Relaxed point defects in LaSbSr3Te3 (P4/mmm)

Each is one defect in a periodic cell, named by the atoms that it adds and removes. Nearby atoms may have rearranged, and its site needn't be the most stable one. Unless it was free, the lattice is the bulk crystal's, which may come from another functional.

One Te vacancy (La8Sb8Sr24Te23, net moment 1 μB), relaxed in r2SCAN+rVV10:
63
Lattice="-13.2976 0 0 0 -13.2976 0 19.9464 19.9464 13.1472" pbc="T T T"
Te -6.669 -9.973 0.015
Te 0.02 -9.973 0.015
Te -9.973 -6.669 0.015
Te -3.324 -6.651 0.003
Te -6.651 -3.324 0.003
Sr -3.324 -3.324 -0.001
Te 0.002 -3.324 0.003
Te -9.973 0.02 0.015
Te -3.324 0.002 0.003
Sb -6.676 -6.676 3.287
Sb 0.027 -6.676 3.287
Sr -3.324 -6.645 3.287
Sr 3.324 -6.583 3.287
Sr -6.645 -3.324 3.287
Te -3.324 -3.324 3.287
Sr -0.004 -3.324 3.287
Te 3.324 -3.324 3.287
Sr 3.324 -0.066 3.287
Sb -6.676 0.027 3.287
Sr -3.324 -0.004 3.287
Sb 0.027 0.027 3.287
Sr -6.583 3.324 3.287
Te -3.324 3.324 3.287
Sr -0.066 3.324 3.287
Te 0.002 -3.324 6.571
Te 6.647 -3.324 6.571
Te -3.324 0.002 6.571
La -0.001 -0.001 6.584
Te 3.324 0.02 6.558
La 6.65 -0.001 6.584
Te 0.02 3.324 6.558
Sr 3.324 3.324 6.636
Te 6.628 3.324 6.558
Sr 9.973 3.324 6.584
Te -3.324 6.647 6.571
Te 3.324 6.628 6.558
La -0.001 6.65 6.584
La 6.65 6.65 6.584
Sr 3.324 9.973 6.584
Sr 9.973 9.973 6.574
Te 3.324 3.324 9.863
Sr 6.651 3.324 9.861
Te 9.973 3.324 9.86
Sr 13.295 3.324 9.861
Sb 6.649 6.649 9.86
Sr 9.973 6.647 9.859
Sb 13.298 6.649 9.86
Sr 3.324 6.651 9.861
Te 3.324 9.973 9.86
Sr 6.647 9.973 9.859
Te 9.973 9.973 9.858
Sr 13.3 9.973 9.859
Sr 3.324 13.295 9.861
Sb 6.649 13.298 9.86
Sr 9.973 13.3 9.859
Sb 13.298 13.298 9.86
La 6.647 6.647 13.137
La 13.299 6.647 13.137
Sr 9.973 9.973 13.085
Sr 16.622 9.973 13.137
La 6.647 13.299 13.137
La 13.299 13.299 13.137
Sr 9.973 16.622 13.137
